Relaxed structures from a DFT study of rutile TiO2 with 1 Mg for Ti and 1 O vacancy in 8 formula units; lowest arrangement found, (110) film at -2% biaxial strain

They can include metastable forms, forms that only their symmetry keeps from distorting, and reference structures, such as a clean host or a free molecule. Many lattices were held, and may come from another functional. Learned potentials proposed many of the starting structures, and made any amorphous part.

A crystal, started in the rutile structure (MgTi7O15), relaxed in PBEsol while clamped as a (110) film:
{"group": "Cm", "cell": {"a": 13.428, "b": 6.299, "c": 6.705, "beta": 119.76}, "sites": [["Mg", "2a", 0.3599, 0.5, 0.3744], ["O", "2a", 0.2342, 0.5, 0.449], ["O", "2a", 0.2347, 0.5, 0.0383], ["O", "2a", 0.2481, 0, 0.5623], ["O", "2a", 0.2507, 0, 0.961], ["O", "2a", 0.4935, 0, 0.7954], ["O", "2a", 0.4939, 0, 0.1941], ["O", "2a", 0.4995, 0.5, 0.6742], ["O", "4b", 0.1137, 0.192, 0.1241], ["O", "4b", 0.1173, 0.2975, 0.6152], ["O", "4b", 0.3684, 0.1938, 0.368], ["O", "4b", 0.3731, 0.3078, 0.8819], ["Ti", "2a", 0.1294, 0.5, 0.1531], ["Ti", "2a", 0.1435, 0, 0.6769], ["Ti", "2a", 0.2429, 0.5, 0.771], ["Ti", "2a", 0.2468, 0, 0.2776], ["Ti", "2a", 0.3868, 0, 0.881], ["Ti", "2a", 0.4899, 0, 0.4857], ["Ti", "2a", 0.4949, 0.5, 0.9339]]}

A crystal, started in the rutile structure (MgTi7O15), relaxed in r2SCAN+rVV10 while clamped as a (110) film:
{"group": "Cm", "cell": {"a": 13.45, "b": 6.291, "c": 6.675, "beta": 119.64}, "sites": [["Mg", "2a", 0.36, 0.5, 0.3735], ["O", "2a", 0.2351, 0.5, 0.0387], ["O", "2a", 0.2357, 0.5, 0.4499], ["O", "2a", 0.2485, 0, 0.5623], ["O", "2a", 0.2499, 0, 0.9598], ["O", "2a", 0.4938, 0, 0.7966], ["O", "2a", 0.4942, 0, 0.1948], ["O", "2a", 0.4989, 0.5, 0.6738], ["O", "4b", 0.1138, 0.192, 0.1251], ["O", "4b", 0.1172, 0.2973, 0.6144], ["O", "4b", 0.3686, 0.1943, 0.3678], ["O", "4b", 0.3733, 0.3077, 0.8834], ["Ti", "2a", 0.1294, 0.5, 0.1532], ["Ti", "2a", 0.1424, 0, 0.6746], ["Ti", "2a", 0.2427, 0.5, 0.7694], ["Ti", "2a", 0.2471, 0, 0.2762], ["Ti", "2a", 0.3861, 0, 0.881], ["Ti", "2a", 0.4894, 0, 0.4859], ["Ti", "2a", 0.4947, 0.5, 0.9351]]}

A crystal, started in the rutile structure (MgTi7O15), relaxed in LDA while clamped as a (110) film:
{"group": "Cm", "cell": {"a": 13.32, "b": 6.243, "c": 6.624, "beta": 119.68}, "sites": [["Mg", "2a", 0.3597, 0.5, 0.3723], ["O", "2a", 0.2343, 0.5, 0.0371], ["O", "2a", 0.235, 0.5, 0.4509], ["O", "2a", 0.2485, 0, 0.563], ["O", "2a", 0.2513, 0, 0.9629], ["O", "2a", 0.4942, 0, 0.1958], ["O", "2a", 0.4945, 0, 0.797], ["O", "2a", 0.499, 0.5, 0.6728], ["O", "4b", 0.1134, 0.1923, 0.1246], ["O", "4b", 0.1171, 0.297, 0.6146], ["O", "4b", 0.3683, 0.1944, 0.3683], ["O", "4b", 0.3731, 0.3074, 0.8829], ["Ti", "2a", 0.1293, 0.5, 0.1502], ["Ti", "2a", 0.1432, 0, 0.6759], ["Ti", "2a", 0.2429, 0.5, 0.7657], ["Ti", "2a", 0.2468, 0, 0.2758], ["Ti", "2a", 0.3864, 0, 0.8833], ["Ti", "2a", 0.4899, 0, 0.4882], ["Ti", "2a", 0.4947, 0.5, 0.9345]]}
